Relaxed surfaces of PtTi9O20 (I-4)

Miller indices refer to the conventional cell with roughly a = 8.5 Å, c = 9.5 Å. A slab's termination, or an adsorbate's site, needn't be the most stable one. Unless it was free, the lattice is the bulk crystal's, which may come from another functional.

A (211) slab with H2O added as an adsorbate (2 H, 61 O, 3 Pt and 27 Ti atoms), relaxed in r2SCAN with the first 60 atoms held:
93
Lattice="7.674 0 0 1.1978 12.7174 0 0 0 24.1931" pbc="T T F"
O 6.874 4.799 6.038
O 2.07 2.199 6.177
O 3.955 7.349 6.191
O 1.2 9.864 6.198
O 6.051 12.437 6.189
O 6.874 1.952 6.798
O 4.036 4.485 6.811
O 1.179 7.017 6.833
O 6.036 9.565 6.834
O 3.213 12.107 6.824
Ti 5.83 3.632 6.93
Ti 0.94 1.058 7.002
Ti 2.965 6.104 7.005
Ti 7.78 8.703 7.004
Ti 4.979 11.225 6.998
Ti 5.646 0.605 7.634
O 4.513 2.148 7.58
Ti 2.829 3.095 7.626
O 1.659 4.591 7.581
O 6.399 7.22 7.567
O 3.656 9.768 7.576
Ti 2.019 10.787 7.644
O 8.503 12.323 7.575
Pt 7.652 5.671 7.696
Ti 4.791 8.207 7.651
O 1.552 1.741 8.529
O 6.413 4.281 8.52
O 3.572 6.792 8.545
O 8.401 9.374 8.545
O 5.582 11.896 8.528
O 2.254 11.028 9.634
O 5.851 0.853 9.692
O 3.06 3.37 9.707
O 7.921 5.985 9.726
O 5.06 8.477 9.696
Ti 1.813 2.059 10.437
Ti 3.837 7.115 10.427
Ti 0.982 9.653 10.406
Ti 5.875 12.188 10.409
Ti 6.678 4.562 10.457
O 3 0.492 10.569
O 7.847 3.016 10.585
O 5.01 5.575 10.578
O 2.177 8.115 10.566
O 7.004 10.662 10.566
O 5.45 3.206 11.133
O 0.533 0.667 11.163
O 2.614 5.754 11.158
O 7.464 8.316 11.176
O 4.64 10.781 11.185
Ti 6.58 1.633 11.325
Ti 3.793 4.224 11.295
Ti 0.967 6.765 11.299
Ti 5.767 9.259 11.321
Pt 2.957 11.829 11.31
O 5.373 0.276 12.048
O 7.391 5.362 12.031
O 4.547 7.915 12.049
O 2.54 2.841 12.059
O 1.717 10.449 12.051
O 6.864 1.901 13.208
O 1.178 7.016 13.197
O 6.018 9.567 13.224
O 3.241 12.163 13.217
O 4.021 4.454 13.253
Ti 7.655 5.538 13.995
O 5.966 6.666 14.045
Ti 4.718 8.196 14.025
Ti 5.588 0.507 14.086
O 3.943 1.473 14.142
Ti 2.824 3.098 14.109
O 1.097 4.072 14.122
O 3.086 9.16 14.139
Ti 1.93 10.719 14.13
O 7.933 11.664 14.143
Ti 2.635 0.097 14.745
Ti 7.489 2.547 14.743
O 6.447 4.219 14.841
Ti 1.729 7.688 14.755
Ti 6.615 10.224 14.772
Pt 4.757 5.294 14.87
O 3.49 6.859 14.869
O 1.56 1.721 14.955
O 8.389 9.351 14.956
O 5.582 11.869 14.955
O 6.386 1.376 15.547
O 0.642 6.486 15.549
O 2.719 11.574 15.539
O 3.526 3.891 15.553
O 5.55 8.975 15.567
H 6.507 6.101 16.535
O 5.533 6.152 16.641
H 5.361 7.113 16.553

A (211) slab with H2O added as an adsorbate (2 H, 61 O, 3 Pt and 27 Ti atoms), relaxed in r2SCAN with the first 60 atoms held:
93
Lattice="7.674 0 0 1.1978 12.7174 0 0 0 24.1931" pbc="T T F"
O 6.364 1.396 6.145
O 5.523 9.09 6.136
O 2.721 11.584 6.147
O 3.538 3.917 6.189
O 0.774 6.46 6.16
O 1.551 1.715 6.725
O 8.403 9.371 6.755
O 5.592 11.893 6.752
Ti 2.64 0.09 6.94
Ti 7.469 2.561 6.946
O 6.436 4.227 6.885
O 3.515 6.864 6.9
Ti 6.646 10.254 6.935
Pt 4.758 5.3 6.953
Ti 1.766 7.712 6.961
O 6.012 6.703 7.474
O 3.11 9.198 7.55
Ti 5.58 0.526 7.614
O 3.933 1.479 7.561
Ti 2.787 3.06 7.57
O 1.097 4.063 7.563
Ti 7.703 5.558 7.642
Ti 4.731 8.264 7.616
Ti 1.928 10.747 7.568
O 7.954 11.703 7.556
O 6.863 1.911 8.487
O 3.982 4.395 8.452
O 1.165 7.043 8.504
O 6.052 9.57 8.476
O 3.241 12.17 8.474
O 5.373 0.276 9.645
O 2.54 2.841 9.634
O 4.547 7.915 9.645
O 1.717 10.449 9.642
O 7.391 5.362 9.662
Ti 6.58 1.633 10.368
Ti 3.793 4.224 10.398
Ti 0.967 6.765 10.394
Ti 5.767 9.259 10.372
Pt 2.957 11.829 10.383
O 0.533 0.667 10.53
O 2.614 5.754 10.535
O 7.464 8.316 10.517
O 4.64 10.781 10.508
O 5.45 3.206 10.56
O 3 0.492 11.124
O 7.847 3.016 11.109
O 5.01 5.575 11.115
O 2.177 8.115 11.127
O 7.004 10.662 11.127
Ti 6.678 4.562 11.236
Ti 1.813 2.059 11.256
Ti 3.837 7.115 11.266
Ti 0.982 9.653 11.288
Ti 5.875 12.188 11.284
O 5.851 0.853 12.001
O 3.06 3.37 11.986
O 7.921 5.985 11.967
O 5.06 8.477 11.997
O 2.254 11.028 12.059
O 8.389 9.407 13.145
O 1.584 1.725 13.162
O 6.416 4.284 13.173
O 3.571 6.801 13.186
O 5.589 11.906 13.167
Ti 2.834 3.159 14.016
O 1.65 4.58 13.967
Pt 7.657 5.684 13.971
Ti 4.76 8.189 14.009
Ti 5.656 0.619 14.061
O 4.553 2.18 14.113
O 3.658 9.778 14.118
Ti 2.021 10.803 14.056
O 8.524 12.353 14.122
O 6.393 7.226 14.154
Ti 0.974 1.081 14.702
Ti 7.761 8.731 14.68
Ti 4.99 11.228 14.695
Ti 5.849 3.633 14.762
Ti 2.945 6.121 14.834
O 1.169 7.054 14.805
O 6.895 1.971 14.909
O 4.058 4.491 14.887
O 6.032 9.579 14.855
O 3.224 12.124 14.887
O 2.063 2.287 15.515
O 3.957 7.377 15.539
O 1.199 9.88 15.492
O 6.061 12.451 15.502
O 6.962 4.792 15.668
H 1.037 5.161 16.522
O 2.008 5.217 16.64
H 2.276 4.29 16.728

A (211) slab with H2O added as an adsorbate (2 H, 61 O, 3 Pt and 27 Ti atoms), relaxed in r2SCAN with the first 60 atoms held:
93
Lattice="7.674 0 0 1.1978 12.7174 0 0 0 24.1931" pbc="T T F"
O 6.874 4.799 6.038
O 2.07 2.199 6.177
O 3.955 7.349 6.191
O 1.2 9.864 6.198
O 6.051 12.437 6.189
O 6.874 1.952 6.798
O 4.036 4.485 6.811
O 1.179 7.017 6.833
O 6.036 9.565 6.834
O 3.213 12.107 6.824
Ti 5.83 3.632 6.93
Ti 0.94 1.058 7.002
Ti 2.965 6.104 7.005
Ti 7.78 8.703 7.004
Ti 4.979 11.225 6.998
Ti 5.646 0.605 7.634
O 4.513 2.148 7.58
Ti 2.829 3.095 7.626
O 1.659 4.591 7.581
O 6.399 7.22 7.567
O 3.656 9.768 7.576
Ti 2.019 10.787 7.644
O 8.503 12.323 7.575
Pt 7.652 5.671 7.696
Ti 4.791 8.207 7.651
O 1.552 1.741 8.529
O 6.413 4.281 8.52
O 3.572 6.792 8.545
O 8.401 9.374 8.545
O 5.582 11.896 8.528
O 2.254 11.028 9.634
O 5.851 0.853 9.692
O 3.06 3.37 9.707
O 7.921 5.985 9.726
O 5.06 8.477 9.696
Ti 1.813 2.059 10.437
Ti 3.837 7.115 10.427
Ti 0.982 9.653 10.406
Ti 5.875 12.188 10.409
Ti 6.678 4.562 10.457
O 3 0.492 10.569
O 7.847 3.016 10.585
O 5.01 5.575 10.578
O 2.177 8.115 10.566
O 7.004 10.662 10.566
O 5.45 3.206 11.133
O 0.533 0.667 11.163
O 2.614 5.754 11.158
O 7.464 8.316 11.176
O 4.64 10.781 11.185
Ti 6.58 1.633 11.325
Ti 3.793 4.224 11.295
Ti 0.967 6.765 11.299
Ti 5.767 9.259 11.321
Pt 2.957 11.829 11.31
O 5.373 0.276 12.048
O 7.391 5.362 12.031
O 4.547 7.915 12.049
O 2.54 2.841 12.059
O 1.717 10.449 12.051
O 6.853 1.901 13.205
O 3.943 4.407 13.245
O 1.153 7.038 13.19
O 6.06 9.55 13.213
O 3.232 12.151 13.263
Ti 5.538 0.504 14.027
O 3.899 1.453 14.025
Ti 2.754 3.024 14.072
O 1.07 4.046 14.123
Ti 7.694 5.553 14.056
Ti 4.723 8.257 14.084
O 3.109 9.19 14.147
Ti 1.952 10.777 14.101
O 7.962 11.7 14.128
O 5.982 6.666 14.232
Ti 1.759 7.714 14.729
Ti 6.669 10.234 14.747
Ti 7.431 2.542 14.756
O 6.42 4.213 14.83
Pt 4.735 5.266 14.761
O 3.503 6.85 14.802
Ti 2.648 0.094 14.883
O 8.406 9.363 14.935
O 5.609 11.877 14.924
O 1.512 1.719 14.963
O 3.531 3.826 15.5
O 0.765 6.452 15.531
O 6.274 1.404 15.551
O 5.53 9.081 15.553
O 2.712 11.572 15.577
H 4.46 0.94 16.702
O 3.492 1.012 16.742
H 3.341 1.972 16.71

A (211) slab with NH3 added as an adsorbate (3 H, 1 N, 60 O, 3 Pt and 27 Ti atoms), relaxed in r2SCAN with the first 60 atoms held:
94
Lattice="7.674 0 0 1.1978 12.7174 0 0 0 24.1931" pbc="T T F"
O 6.874 4.799 6.038
O 2.07 2.199 6.177
O 3.955 7.349 6.191
O 1.2 9.864 6.198
O 6.051 12.437 6.189
O 6.874 1.952 6.798
O 4.036 4.485 6.811
O 1.179 7.017 6.833
O 6.036 9.565 6.834
O 3.213 12.107 6.824
Ti 5.83 3.632 6.93
Ti 0.94 1.058 7.002
Ti 2.965 6.104 7.005
Ti 7.78 8.703 7.004
Ti 4.979 11.225 6.998
Ti 5.646 0.605 7.634
O 4.513 2.148 7.58
Ti 2.829 3.095 7.626
O 1.659 4.591 7.581
O 6.399 7.22 7.567
O 3.656 9.768 7.576
Ti 2.019 10.787 7.644
O 8.503 12.323 7.575
Pt 7.652 5.671 7.696
Ti 4.791 8.207 7.651
O 1.552 1.741 8.529
O 6.413 4.281 8.52
O 3.572 6.792 8.545
O 8.401 9.374 8.545
O 5.582 11.896 8.528
O 2.254 11.028 9.634
O 5.851 0.853 9.692
O 3.06 3.37 9.707
O 7.921 5.985 9.726
O 5.06 8.477 9.696
Ti 1.813 2.059 10.437
Ti 3.837 7.115 10.427
Ti 0.982 9.653 10.406
Ti 5.875 12.188 10.409
Ti 6.678 4.562 10.457
O 3 0.492 10.569
O 7.847 3.016 10.585
O 5.01 5.575 10.578
O 2.177 8.115 10.566
O 7.004 10.662 10.566
O 5.45 3.206 11.133
O 0.533 0.667 11.163
O 2.614 5.754 11.158
O 7.464 8.316 11.176
O 4.64 10.781 11.185
Ti 6.58 1.633 11.325
Ti 3.793 4.224 11.295
Ti 0.967 6.765 11.299
Ti 5.767 9.259 11.321
Pt 2.957 11.829 11.31
O 5.373 0.276 12.048
O 7.391 5.362 12.031
O 4.547 7.915 12.049
O 2.54 2.841 12.059
O 1.717 10.449 12.051
O 6.868 1.905 13.205
O 4.025 4.458 13.23
O 1.17 7.025 13.196
O 6.032 9.565 13.221
O 3.246 12.169 13.214
Ti 7.659 5.55 14.004
Ti 4.731 8.208 14.036
Ti 5.594 0.521 14.083
O 3.951 1.49 14.137
Ti 2.836 3.117 14.083
O 1.102 4.08 14.118
O 5.977 6.675 14.091
O 3.096 9.169 14.139
Ti 1.939 10.73 14.129
O 7.948 11.682 14.144
Ti 2.643 0.111 14.735
Ti 7.502 2.554 14.733
Ti 1.738 7.7 14.745
Ti 6.626 10.24 14.762
O 1.57 1.731 14.95
O 6.454 4.219 14.856
Pt 4.756 5.293 14.896
O 3.495 6.868 14.878
O 5.592 11.887 14.949
O 8.397 9.364 14.96
O 6.395 1.391 15.549
O 2.733 11.586 15.539
O 3.52 3.893 15.565
O 0.685 6.484 15.552
O 5.543 9.024 15.566
N 5.435 6.038 16.684
H 6.458 6.022 16.673
H 5.147 7.014 16.765
H 5.077 5.493 17.462

A (211) slab (60 O, 3 Pt and 27 Ti atoms), relaxed in HSE06+D4 with the first 60 atoms held:
90
Lattice="7.674 0 0 1.1978 12.7174 0 0 0 24.1931" pbc="T T F"
O 6.874 4.799 6.038
O 2.07 2.199 6.177
O 3.955 7.349 6.191
O 1.2 9.864 6.198
O 6.051 12.437 6.189
O 6.874 1.952 6.798
O 4.036 4.485 6.811
O 1.179 7.017 6.833
O 6.036 9.565 6.834
O 3.213 12.107 6.824
Ti 5.83 3.632 6.93
Ti 0.94 1.058 7.002
Ti 2.965 6.104 7.005
Ti 7.78 8.703 7.004
Ti 4.979 11.225 6.998
Ti 5.646 0.605 7.634
O 4.513 2.148 7.58
Ti 2.829 3.095 7.626
O 1.659 4.591 7.581
O 6.399 7.22 7.567
O 3.656 9.768 7.576
Ti 2.019 10.787 7.644
O 8.503 12.323 7.575
Pt 7.652 5.671 7.696
Ti 4.791 8.207 7.651
O 1.552 1.741 8.529
O 6.413 4.281 8.52
O 3.572 6.792 8.545
O 8.401 9.374 8.545
O 5.582 11.896 8.528
O 2.254 11.028 9.634
O 5.851 0.853 9.692
O 3.06 3.37 9.707
O 7.921 5.985 9.726
O 5.06 8.477 9.696
Ti 1.813 2.059 10.437
Ti 3.837 7.115 10.427
Ti 0.982 9.653 10.406
Ti 5.875 12.188 10.409
Ti 6.678 4.562 10.457
O 3 0.492 10.569
O 7.847 3.016 10.585
O 5.01 5.575 10.578
O 2.177 8.115 10.566
O 7.004 10.662 10.566
O 5.45 3.206 11.133
O 0.533 0.667 11.163
O 2.614 5.754 11.158
O 7.464 8.316 11.176
O 4.64 10.781 11.185
Ti 6.58 1.633 11.325
Ti 3.793 4.224 11.295
Ti 0.967 6.765 11.299
Ti 5.767 9.259 11.321
Pt 2.957 11.829 11.31
O 5.373 0.276 12.048
O 7.391 5.362 12.031
O 4.547 7.915 12.049
O 2.54 2.841 12.059
O 1.717 10.449 12.051
O 6.85 1.906 13.181
O 3.978 4.396 13.214
O 1.163 7.027 13.165
O 6.04 9.561 13.19
O 3.242 12.17 13.198
Ti 7.696 5.547 14.027
Ti 5.572 0.516 14.056
O 3.926 1.473 14.128
Ti 2.784 3.057 14.094
O 1.087 4.058 14.12
Ti 4.721 8.254 14.053
O 3.105 9.186 14.133
Ti 1.922 10.74 14.1
O 7.948 11.695 14.129
O 6.001 6.688 14.192
Ti 2.634 0.088 14.71
Ti 7.464 2.558 14.702
Pt 4.755 5.294 14.694
O 3.515 6.855 14.739
Ti 1.767 7.706 14.687
Ti 6.642 10.249 14.71
O 6.428 4.225 14.751
O 1.542 1.712 14.9
O 8.4 9.362 14.87
O 5.589 11.886 14.876
O 6.371 1.401 15.5
O 3.538 3.918 15.451
O 0.777 6.468 15.485
O 5.53 9.09 15.506
O 2.721 11.584 15.497

A (211) slab with H2O added as an adsorbate (2 H, 61 O, 3 Pt and 27 Ti atoms), relaxed in HSE06+D4 with the first 60 atoms held:
93
Lattice="7.674 0 0 1.1978 12.7174 0 0 0 24.1931" pbc="T T F"
O 6.874 4.799 6.038
O 2.07 2.199 6.177
O 3.955 7.349 6.191
O 1.2 9.864 6.198
O 6.051 12.437 6.189
O 6.874 1.952 6.798
O 4.036 4.485 6.811
O 1.179 7.017 6.833
O 6.036 9.565 6.834
O 3.213 12.107 6.824
Ti 5.83 3.632 6.93
Ti 0.94 1.058 7.002
Ti 2.965 6.104 7.005
Ti 7.78 8.703 7.004
Ti 4.979 11.225 6.998
Ti 5.646 0.605 7.634
O 4.513 2.148 7.58
Ti 2.829 3.095 7.626
O 1.659 4.591 7.581
O 6.399 7.22 7.567
O 3.656 9.768 7.576
Ti 2.019 10.787 7.644
O 8.503 12.323 7.575
Pt 7.652 5.671 7.696
Ti 4.791 8.207 7.651
O 1.552 1.741 8.529
O 6.413 4.281 8.52
O 3.572 6.792 8.545
O 8.401 9.374 8.545
O 5.582 11.896 8.528
O 2.254 11.028 9.634
O 5.851 0.853 9.692
O 3.06 3.37 9.707
O 7.921 5.985 9.726
O 5.06 8.477 9.696
Ti 1.813 2.059 10.437
Ti 3.837 7.115 10.427
Ti 0.982 9.653 10.406
Ti 5.875 12.188 10.409
Ti 6.678 4.562 10.457
O 3 0.492 10.569
O 7.847 3.016 10.585
O 5.01 5.575 10.578
O 2.177 8.115 10.566
O 7.004 10.662 10.566
O 5.45 3.206 11.133
O 0.533 0.667 11.163
O 2.614 5.754 11.158
O 7.464 8.316 11.176
O 4.64 10.781 11.185
Ti 6.58 1.633 11.325
Ti 3.793 4.224 11.295
Ti 0.967 6.765 11.299
Ti 5.767 9.259 11.321
Pt 2.957 11.829 11.31
O 5.373 0.276 12.048
O 7.391 5.362 12.031
O 4.547 7.915 12.049
O 2.54 2.841 12.059
O 1.717 10.449 12.051
O 6.849 1.899 13.183
O 4.017 4.45 13.219
O 1.177 7.002 13.172
O 6.009 9.56 13.197
O 3.244 12.167 13.195
Ti 7.651 5.531 13.973
O 5.961 6.659 14.02
Ti 4.711 8.189 14.003
Ti 5.577 0.501 14.062
O 3.937 1.467 14.137
Ti 2.816 3.094 14.08
O 1.086 4.067 14.108
O 3.08 9.148 14.126
Ti 1.923 10.712 14.104
O 7.927 11.655 14.134
Ti 2.629 0.095 14.702
Ti 7.484 2.548 14.698
Ti 1.733 7.685 14.709
Ti 6.615 10.222 14.723
O 6.438 4.22 14.788
Pt 4.754 5.291 14.817
O 3.491 6.85 14.812
O 1.551 1.718 14.887
O 8.386 9.343 14.889
O 5.58 11.863 14.891
O 6.393 1.381 15.499
O 3.524 3.898 15.495
O 0.651 6.492 15.499
O 5.554 8.976 15.513
O 2.719 11.572 15.489
H 6.483 6.062 16.506
H 5.356 7.093 16.506
O 5.51 6.131 16.58

A (211) slab with NH3 added as an adsorbate (3 H, 1 N, 60 O, 3 Pt and 27 Ti atoms), relaxed in HSE06+D4 with the first 60 atoms held:
94
Lattice="7.674 0 0 1.1978 12.7174 0 0 0 24.1931" pbc="T T F"
O 6.874 4.799 6.038
O 2.07 2.199 6.177
O 3.955 7.349 6.191
O 1.2 9.864 6.198
O 6.051 12.437 6.189
O 6.874 1.952 6.798
O 4.036 4.485 6.811
O 1.179 7.017 6.833
O 6.036 9.565 6.834
O 3.213 12.107 6.824
Ti 5.83 3.632 6.93
Ti 0.94 1.058 7.002
Ti 2.965 6.104 7.005
Ti 7.78 8.703 7.004
Ti 4.979 11.225 6.998
Ti 5.646 0.605 7.634
O 4.513 2.148 7.58
Ti 2.829 3.095 7.626
O 1.659 4.591 7.581
O 6.399 7.22 7.567
O 3.656 9.768 7.576
Ti 2.019 10.787 7.644
O 8.503 12.323 7.575
Pt 7.652 5.671 7.696
Ti 4.791 8.207 7.651
O 1.552 1.741 8.529
O 6.413 4.281 8.52
O 3.572 6.792 8.545
O 8.401 9.374 8.545
O 5.582 11.896 8.528
O 2.254 11.028 9.634
O 5.851 0.853 9.692
O 3.06 3.37 9.707
O 7.921 5.985 9.726
O 5.06 8.477 9.696
Ti 1.813 2.059 10.437
Ti 3.837 7.115 10.427
Ti 0.982 9.653 10.406
Ti 5.875 12.188 10.409
Ti 6.678 4.562 10.457
O 3 0.492 10.569
O 7.847 3.016 10.585
O 5.01 5.575 10.578
O 2.177 8.115 10.566
O 7.004 10.662 10.566
O 5.45 3.206 11.133
O 0.533 0.667 11.163
O 2.614 5.754 11.158
O 7.464 8.316 11.176
O 4.64 10.781 11.185
Ti 6.58 1.633 11.325
Ti 3.793 4.224 11.295
Ti 0.967 6.765 11.299
Ti 5.767 9.259 11.321
Pt 2.957 11.829 11.31
O 5.373 0.276 12.048
O 7.391 5.362 12.031
O 4.547 7.915 12.049
O 2.54 2.841 12.059
O 1.717 10.449 12.051
O 6.855 1.901 13.181
O 4.018 4.453 13.196
O 1.171 7.011 13.171
O 6.023 9.557 13.195
O 3.247 12.171 13.193
Ti 7.657 5.543 13.981
Ti 4.727 8.198 14.014
Ti 5.585 0.514 14.059
O 3.946 1.483 14.131
Ti 2.83 3.113 14.058
O 1.093 4.077 14.108
O 5.973 6.672 14.061
O 3.091 9.158 14.13
Ti 1.934 10.723 14.102
O 7.942 11.673 14.135
Ti 2.637 0.11 14.694
Ti 7.496 2.555 14.689
Ti 1.742 7.697 14.699
Ti 6.625 10.237 14.714
O 6.447 4.221 14.796
Pt 4.755 5.292 14.839
O 3.497 6.859 14.822
O 1.562 1.729 14.883
O 8.395 9.356 14.89
O 5.589 11.882 14.885
O 6.402 1.398 15.502
O 3.525 3.898 15.508
O 0.69 6.494 15.503
O 5.551 9.026 15.514
O 2.734 11.587 15.491
N 5.428 6.022 16.617
H 6.45 6.007 16.613
H 5.144 6.996 16.712
H 5.068 5.472 17.389
